Relaxed structures from a DFT study of these cases, among others:
- an antiparallel bilayer of CdBr2 on InSe in AbbA BaC stacking; sites lettered from the bottom, anions in capitals, strained to a common lattice
- an antiparallel bilayer of CdBr2 on InSe in AbbA CbA stacking; sites lettered from the bottom, anions in capitals, strained to a common lattice
- an antiparallel bilayer of CdBr2 on InSe midway between AbbA BaC and AbbA CbA stacking; sites lettered from the bottom, anions in capitals, strained to a common lattice
- an antiparallel bilayer of CdBr2 on InSe in AbbA AcB stacking; sites lettered from the bottom, anions in capitals, strained to a common lattice
- an antiparallel bilayer of CdBr2 on InSe sliding from AbbA BaC to AbbA CbA stacking; sites lettered from the bottom, anions in capitals, strained to a common lattice
- an antiparallel bilayer of CdBr2 on InSe with its upper layer shifted 1/6 of the cell's long diagonal from AbbA AcB stacking; sites lettered from the bottom, anions in capitals, strained to a common lattice
- an antiparallel bilayer of CdBr2 on InSe with its upper layer shifted 5/12 of the cell's long diagonal from AbbA AcB stacking; sites lettered from the bottom, anions in capitals, strained to a common lattice
- an antiparallel bilayer of CdBr2 on InSe with its upper layer shifted 7/12 of the cell's long diagonal from AbbA AcB stacking; sites lettered from the bottom, anions in capitals, strained to a common lattice

They can include metastable forms, forms that only their symmetry keeps from distorting, and reference structures, such as a clean host or a free molecule. Many lattices were held, and may come from another functional.

A free-standing sheet (2 Br and 1 Cd atoms), relaxed in r2SCAN+rVV10 with the lattice free:
3
Lattice="3.4342 -1.9828 0 3.4342 1.9828 0 0 0 18" pbc="T T F"
Br 0 0 7.422
Cd 2.289 0 9
Br 4.579 0 10.578

A free-standing sheet (2 Br and 1 Cd atoms), relaxed in r2SCAN+rVV10:
3
Lattice="3.4102 -1.9828 0 3.4102 1.9828 0 0 0 18" pbc="T T F"
Br 6.82 0 7.416
Cd 2.273 0 9
Br 4.548 0 10.584

A free-standing sheet (2 In and 2 Se atoms), relaxed in r2SCAN+rVV10:
4
Lattice="3.4563 -1.9955 0 3.4563 1.9955 0 0 0 20" pbc="T T F"
Se 0 0 7.319
In 2.304 0 8.607
In 2.304 0 11.393
Se 0 0 12.681

A free-standing sheet (2 Br and 1 Cd atoms), relaxed in r2SCAN+rVV10:
3
Lattice="3.4563 -1.9955 0 3.4563 1.9955 0 0 0 18" pbc="T T F"
Br 0 0 7.435
Cd 2.304 0 9
Br 4.608 0 10.565

A free-standing sheet (2 Br, 1 Cd, 2 In and 2 Se atoms), relaxed in r2SCAN+rVV10:
7
Lattice="3.4563 -1.9955 0 3.4563 1.9955 0 0 0 26" pbc="T T F"
Se 0 0 6.82
In 2.304 0 8.108
In 2.304 0 10.895
Se 0 0 12.183
Br 0 0 16.059
Cd 4.608 0 17.625
Br 2.304 0 19.19

A free-standing sheet (2 Br, 1 Cd, 2 In and 2 Se atoms), relaxed in r2SCAN+rVV10 with the layers' lateral shift held:
7
Lattice="3.4563 -1.9955 0 3.4563 1.9955 0 0 0 26" pbc="T T F"
Se 0.021 0 6.957
In 2.326 0 8.245
In 2.285 0 11.032
Se 6.89 0 12.32
Br 1.167 0 15.907
Cd 5.757 0 17.472
Br 3.446 0 19.037

A free-standing sheet (2 Br, 1 Cd, 2 In and 2 Se atoms), relaxed in r2SCAN+rVV10:
7
Lattice="3.4563 -1.9955 0 3.4563 1.9955 0 0 0 26" pbc="T T F"
Se 0 0 7.172
In 2.304 0 8.46
In 2.304 0 11.247
Se 0 0 12.534
Br 2.304 0 15.722
Cd 0 0 17.285
Br 4.608 0 18.85

A free-standing sheet (2 Br, 1 Cd, 2 In and 2 Se atoms), relaxed in r2SCAN+rVV10 with the layers' lateral shift held:
7
Lattice="3.4563 -1.9955 0 3.4563 1.9955 0 0 0 26" pbc="T T F"
Se 6.901 0 7.13
In 2.292 0 8.418
In 2.316 0 11.205
Se 0.012 0 12.492
Br 2.876 0 15.751
Cd 0.577 0 17.314
Br 5.188 0 18.88

A free-standing sheet (2 Br, 1 Cd, 2 In and 2 Se atoms), relaxed in r2SCAN+rVV10 with the layers' lateral shift held:
7
Lattice="3.4563 -1.9955 0 3.4563 1.9955 0 0 0 26" pbc="T T F"
Se 6.91 0 7.107
In 2.301 0 8.395
In 2.308 0 11.182
Se 0.002 0 12.469
Br 3.459 0 15.772
Cd 1.151 0 17.337
Br 5.759 0 18.902

A free-standing sheet (2 Br, 1 Cd, 2 In and 2 Se atoms), relaxed in r2SCAN+rVV10 with the layers' lateral shift held:
7
Lattice="3.4563 -1.9955 0 3.4563 1.9955 0 0 0 26" pbc="T T F"
Se 0.007 0 7.135
In 2.312 0 8.423
In 2.298 0 11.21
Se 6.903 0 12.497
Br 4.042 0 15.743
Cd 1.725 0 17.308
Br 6.33 0 18.873

A free-standing sheet (2 Br, 1 Cd, 2 In and 2 Se atoms), relaxed in r2SCAN+rVV10:
7
Lattice="3.4563 -1.9955 0 3.4563 1.9955 0 0 0 26" pbc="T T F"
Se 0 0 7.182
In 2.304 0 8.47
In 2.304 0 11.256
Se 0 0 12.543
Br 4.608 0 15.708
Cd 2.304 0 17.273
Br 0 0 18.838

A free-standing sheet (2 Br, 1 Cd, 2 In and 2 Se atoms), relaxed in r2SCAN+rVV10 with the layers' lateral shift held:
7
Lattice="3.4563 -1.9955 0 3.4563 1.9955 0 0 0 26" pbc="T T F"
Se 6.894 0 6.957
In 2.285 0 8.245
In 2.321 0 11.032
Se 0.022 0 12.32
Br 5.744 0 15.907
Cd 3.461 0 17.473
Br 1.164 0 19.038

A free-standing sheet (2 Br and 1 Cd atoms), relaxed in rev-vdW-DF2 with the lattice free:
3
Lattice="3.4466 -1.9899 0 3.4466 1.9899 0 0 0 18" pbc="T T F"
Br 0 0 7.409
Cd 2.298 0 9
Br 4.595 0 10.591

A free-standing sheet (2 Br and 1 Cd atoms), relaxed in rev-vdW-DF2:
3
Lattice="3.4225 -1.9899 0 3.4225 1.9899 0 0 0 18" pbc="T T F"
Br 6.844 0 7.403
Cd 2.282 0 9
Br 4.564 0 10.597

A free-standing sheet (2 In and 2 Se atoms), relaxed in rev-vdW-DF2:
4
Lattice="3.4766 -2.0072 0 3.4766 2.0072 0 0 0 20" pbc="T T F"
Se 0 0 7.289
In 2.318 0 8.599
In 2.318 0 11.401
Se 0 0 12.711

A free-standing sheet (2 Br and 1 Cd atoms), relaxed in rev-vdW-DF2:
3
Lattice="3.4766 -2.0072 0 3.4766 2.0072 0 0 0 18" pbc="T T F"
Br 0 0 7.426
Cd 2.318 0 9
Br 4.635 0 10.574

A free-standing sheet (2 Br, 1 Cd, 2 In and 2 Se atoms), relaxed in rev-vdW-DF2:
7
Lattice="3.4766 -2.0072 0 3.4766 2.0072 0 0 0 26" pbc="T T F"
Se 0 0 6.809
In 2.318 0 8.119
In 2.318 0 10.921
Se 0 0 12.233
Br 0 0 16.044
Cd 4.635 0 17.62
Br 2.318 0 19.193

A free-standing sheet (2 Br, 1 Cd, 2 In and 2 Se atoms), relaxed in rev-vdW-DF2 with the layers' lateral shift held:
7
Lattice="3.4766 -2.0072 0 3.4766 2.0072 0 0 0 26" pbc="T T F"
Se 0.023 0 6.946
In 2.342 0 8.256
In 2.296 0 11.057
Se 6.928 0 12.368
Br 1.176 0 15.892
Cd 5.79 0 17.468
Br 3.464 0 19.041

A free-standing sheet (2 Br, 1 Cd, 2 In and 2 Se atoms), relaxed in rev-vdW-DF2:
7
Lattice="3.4766 -2.0072 0 3.4766 2.0072 0 0 0 26" pbc="T T F"
Se 0 0 7.157
In 2.318 0 8.468
In 2.318 0 11.269
Se 0 0 12.579
Br 2.318 0 15.713
Cd 0 0 17.287
Br 4.635 0 18.86

A free-standing sheet (2 Br, 1 Cd, 2 In and 2 Se atoms), relaxed in rev-vdW-DF2 with the layers' lateral shift held:
7
Lattice="3.4766 -2.0072 0 3.4766 2.0072 0 0 0 26" pbc="T T F"
Se 6.94 0 7.117
In 2.305 0 8.427
In 2.33 0 11.228
Se 0.013 0 12.539
Br 2.894 0 15.739
Cd 0.58 0 17.314
Br 5.217 0 18.887

A free-standing sheet (2 Br, 1 Cd, 2 In and 2 Se atoms), relaxed in rev-vdW-DF2 with the layers' lateral shift held:
7
Lattice="3.4766 -2.0072 0 3.4766 2.0072 0 0 0 26" pbc="T T F"
Se 6.951 0 7.097
In 2.316 0 8.407
In 2.321 0 11.208
Se 0.001 0 12.519
Br 3.481 0 15.757
Cd 1.157 0 17.332
Br 5.791 0 18.905

A free-standing sheet (2 Br, 1 Cd, 2 In and 2 Se atoms), relaxed in rev-vdW-DF2 with the layers' lateral shift held:
7
Lattice="3.4766 -2.0072 0 3.4766 2.0072 0 0 0 26" pbc="T T F"
Se 0.01 0 7.131
In 2.328 0 8.442
In 2.31 0 11.243
Se 6.941 0 12.554
Br 4.07 0 15.719
Cd 1.735 0 17.294
Br 6.364 0 18.867

A free-standing sheet (2 Br, 1 Cd, 2 In and 2 Se atoms), relaxed in rev-vdW-DF2:
7
Lattice="3.4766 -2.0072 0 3.4766 2.0072 0 0 0 26" pbc="T T F"
Se 0 0 7.182
In 2.318 0 8.492
In 2.318 0 11.293
Se 0 0 12.603
Br 4.635 0 15.68
Cd 2.318 0 17.255
Br 0 0 18.828

A free-standing sheet (2 Br, 1 Cd, 2 In and 2 Se atoms), relaxed in rev-vdW-DF2 with the layers' lateral shift held:
7
Lattice="3.4766 -2.0072 0 3.4766 2.0072 0 0 0 26" pbc="T T F"
Se 6.932 0 6.948
In 2.295 0 8.259
In 2.337 0 11.06
Se 0.024 0 12.371
Br 5.773 0 15.888
Cd 3.482 0 17.465
Br 1.174 0 19.038

A free-standing sheet (2 Br and 1 Cd atoms), relaxed in optB86b-vdW with the lattice free:
3
Lattice="3.4359 -1.9837 0 3.4359 1.9837 0 0 0 18" pbc="T T F"
Br 0 0 7.406
Cd 2.291 0 9
Br 4.581 0 10.594

A free-standing sheet (2 Br and 1 Cd atoms), relaxed in optB86b-vdW:
3
Lattice="3.4118 -1.9837 0 3.4118 1.9837 0 0 0 18" pbc="T T F"
Br 6.823 0 7.4
Cd 2.275 0 9
Br 4.55 0 10.6

A free-standing sheet (2 In and 2 Se atoms), relaxed in optB86b-vdW:
4
Lattice="3.4657 -2.0009 0 3.4657 2.0009 0 0 0 20" pbc="T T F"
Se 0 0 7.287
In 2.31 0 8.602
In 2.31 0 11.398
Se 0 0 12.713

A free-standing sheet (2 Br and 1 Cd atoms), relaxed in optB86b-vdW:
3
Lattice="3.4657 -2.0009 0 3.4657 2.0009 0 0 0 18" pbc="T T F"
Br 0 0 7.423
Cd 2.31 0 9
Br 4.621 0 10.577

A free-standing sheet (2 Br, 1 Cd, 2 In and 2 Se atoms), relaxed in optB86b-vdW:
7
Lattice="3.4657 -2.0009 0 3.4657 2.0009 0 0 0 26" pbc="T T F"
Se 0 0 6.81
In 2.31 0 8.126
In 2.31 0 10.921
Se 0 0 12.238
Br 0 0 16.034
Cd 4.621 0 17.613
Br 2.31 0 19.19

A free-standing sheet (2 Br, 1 Cd, 2 In and 2 Se atoms), relaxed in optB86b-vdW with the layers' lateral shift held:
7
Lattice="3.4657 -2.0009 0 3.4657 2.0009 0 0 0 26" pbc="T T F"
Se 0.025 0 6.945
In 2.337 0 8.261
In 2.287 0 11.056
Se 6.903 0 12.373
Br 1.174 0 15.884
Cd 5.771 0 17.463
Br 3.452 0 19.039

A free-standing sheet (2 Br, 1 Cd, 2 In and 2 Se atoms), relaxed in optB86b-vdW:
7
Lattice="3.4657 -2.0009 0 3.4657 2.0009 0 0 0 26" pbc="T T F"
Se 0 0 7.153
In 2.31 0 8.468
In 2.31 0 11.264
Se 0 0 12.579
Br 2.31 0 15.709
Cd 0 0 17.286
Br 4.621 0 18.863

A free-standing sheet (2 Br, 1 Cd, 2 In and 2 Se atoms), relaxed in optB86b-vdW with the layers' lateral shift held:
7
Lattice="3.4657 -2.0009 0 3.4657 2.0009 0 0 0 26" pbc="T T F"
Se 6.919 0 7.114
In 2.298 0 8.43
In 2.323 0 11.225
Se 0.013 0 12.541
Br 2.886 0 15.734
Cd 0.578 0 17.311
Br 5.2 0 18.888

A free-standing sheet (2 Br, 1 Cd, 2 In and 2 Se atoms), relaxed in optB86b-vdW with the layers' lateral shift held:
7
Lattice="3.4657 -2.0009 0 3.4657 2.0009 0 0 0 26" pbc="T T F"
Se 6.929 0 7.092
In 2.308 0 8.408
In 2.314 0 11.203
Se 0.001 0 12.519
Br 3.47 0 15.753
Cd 1.154 0 17.332
Br 5.773 0 18.909

A free-standing sheet (2 Br, 1 Cd, 2 In and 2 Se atoms), relaxed in optB86b-vdW with the layers' lateral shift held:
7
Lattice="3.4657 -2.0009 0 3.4657 2.0009 0 0 0 26" pbc="T T F"
Se 0.011 0 7.127
In 2.321 0 8.443
In 2.302 0 11.238
Se 6.919 0 12.554
Br 4.057 0 15.716
Cd 1.729 0 17.294
Br 6.344 0 18.871

A free-standing sheet (2 Br, 1 Cd, 2 In and 2 Se atoms), relaxed in optB86b-vdW:
7
Lattice="3.4657 -2.0009 0 3.4657 2.0009 0 0 0 26" pbc="T T F"
Se 0 0 7.175
In 2.31 0 8.49
In 2.31 0 11.286
Se 0 0 12.601
Br 4.621 0 15.679
Cd 2.31 0 17.257
Br 0 0 18.834

A free-standing sheet (2 Br, 1 Cd, 2 In and 2 Se atoms), relaxed in optB86b-vdW with the layers' lateral shift held:
7
Lattice="3.4657 -2.0009 0 3.4657 2.0009 0 0 0 26" pbc="T T F"
Se 6.907 0 6.948
In 2.285 0 8.264
In 2.332 0 11.059
Se 0.027 0 12.376
Br 5.754 0 15.88
Cd 3.471 0 17.459
Br 1.172 0 19.036

A free-standing sheet (2 Br and 1 Cd atoms), relaxed in LDA with the lattice free:
3
Lattice="3.37 -1.9457 0 3.37 1.9457 0 0 0 18" pbc="T T F"
Br 0 0 7.444
Cd 2.247 0 9
Br 4.493 0 10.556

A free-standing sheet (2 Br and 1 Cd atoms), relaxed in LDA:
3
Lattice="3.3464 -1.9457 0 3.3464 1.9457 0 0 0 18" pbc="T T F"
Br 6.691 0 7.437
Cd 2.231 0 9
Br 4.463 0 10.563

A free-standing sheet (2 In and 2 Se atoms), relaxed in LDA:
4
Lattice="3.4031 -1.9648 0 3.4031 1.9648 0 0 0 20" pbc="T T F"
Se 0 0 7.336
In 2.269 0 8.63
In 2.269 0 11.37
Se 0 0 12.664

A free-standing sheet (2 Br and 1 Cd atoms), relaxed in LDA:
3
Lattice="3.4031 -1.9648 0 3.4031 1.9648 0 0 0 18" pbc="T T F"
Br 0 0 7.464
Cd 2.269 0 9
Br 4.538 0 10.536

A free-standing sheet (2 Br, 1 Cd, 2 In and 2 Se atoms), relaxed in LDA:
7
Lattice="3.4031 -1.9648 0 3.4031 1.9648 0 0 0 26" pbc="T T F"
Se 0 0 6.93
In 2.269 0 8.224
In 2.269 0 10.964
Se 0 0 12.26
Br 0 0 15.986
Cd 4.538 0 17.525
Br 2.269 0 19.061

A free-standing sheet (2 Br, 1 Cd, 2 In and 2 Se atoms), relaxed in LDA with the layers' lateral shift held:
7
Lattice="3.4031 -1.9648 0 3.4031 1.9648 0 0 0 26" pbc="T T F"
Se 0.016 0 7.063
In 2.285 0 8.357
In 2.254 0 11.097
Se 6.789 0 12.394
Br 1.145 0 15.836
Cd 5.669 0 17.376
Br 3.395 0 18.912

A free-standing sheet (2 Br, 1 Cd, 2 In and 2 Se atoms), relaxed in LDA:
7
Lattice="3.4031 -1.9648 0 3.4031 1.9648 0 0 0 26" pbc="T T F"
Se 0 0 7.292
In 2.269 0 8.586
In 2.269 0 11.325
Se 0 0 12.622
Br 2.269 0 15.628
Cd 0 0 17.168
Br 4.538 0 18.703

A free-standing sheet (2 Br, 1 Cd, 2 In and 2 Se atoms), relaxed in LDA with the layers' lateral shift held:
7
Lattice="3.4031 -1.9648 0 3.4031 1.9648 0 0 0 26" pbc="T T F"
Se 6.795 0 7.254
In 2.258 0 8.549
In 2.28 0 11.288
Se 0.011 0 12.584
Br 2.834 0 15.653
Cd 0.568 0 17.192
Br 5.106 0 18.727

A free-standing sheet (2 Br, 1 Cd, 2 In and 2 Se atoms), relaxed in LDA with the layers' lateral shift held:
7
Lattice="3.4031 -1.9648 0 3.4031 1.9648 0 0 0 26" pbc="T T F"
Se 6.803 0 7.227
In 2.266 0 8.521
In 2.272 0 11.261
Se 0.002 0 12.557
Br 3.407 0 15.681
Cd 1.133 0 17.221
Br 5.669 0 18.756

A free-standing sheet (2 Br, 1 Cd, 2 In and 2 Se atoms), relaxed in LDA with the layers' lateral shift held:
7
Lattice="3.4031 -1.9648 0 3.4031 1.9648 0 0 0 26" pbc="T T F"
Se 0.007 0 7.269
In 2.276 0 8.563
In 2.264 0 11.303
Se 6.798 0 12.599
Br 3.981 0 15.633
Cd 1.698 0 17.173
Br 6.231 0 18.708

A free-standing sheet (2 Br, 1 Cd, 2 In and 2 Se atoms), relaxed in LDA:
7
Lattice="3.4031 -1.9648 0 3.4031 1.9648 0 0 0 26" pbc="T T F"
Se 0 0 7.317
In 2.269 0 8.611
In 2.269 0 11.351
Se 0 0 12.648
Br 4.538 0 15.594
Cd 2.269 0 17.135
Br 0 0 18.67

A free-standing sheet (2 Br, 1 Cd, 2 In and 2 Se atoms), relaxed in LDA with the layers' lateral shift held:
7
Lattice="3.4031 -1.9648 0 3.4031 1.9648 0 0 0 26" pbc="T T F"
Se 6.793 0 7.064
In 2.256 0 8.358
In 2.28 0 11.098
Se 0.015 0 12.395
Br 5.659 0 15.835
Cd 3.407 0 17.375
Br 1.144 0 18.91

A free-standing sheet (2 Br, 1 Cd, 2 In and 2 Se atoms), relaxed in r2SCAN+rVV10 with the layers' lateral shift held:
7
Lattice="3.4563 -1.9955 0 3.4563 1.9955 0 0 0 26" pbc="T T F"
Se 3.454 1.972 7.052
In 2.302 -0.024 8.34
In 2.307 0.021 11.126
Se 3.458 -1.969 12.414
Br 3.459 0.485 15.835
Cd 1.151 0.502 17.4
Br 5.759 0.509 18.965
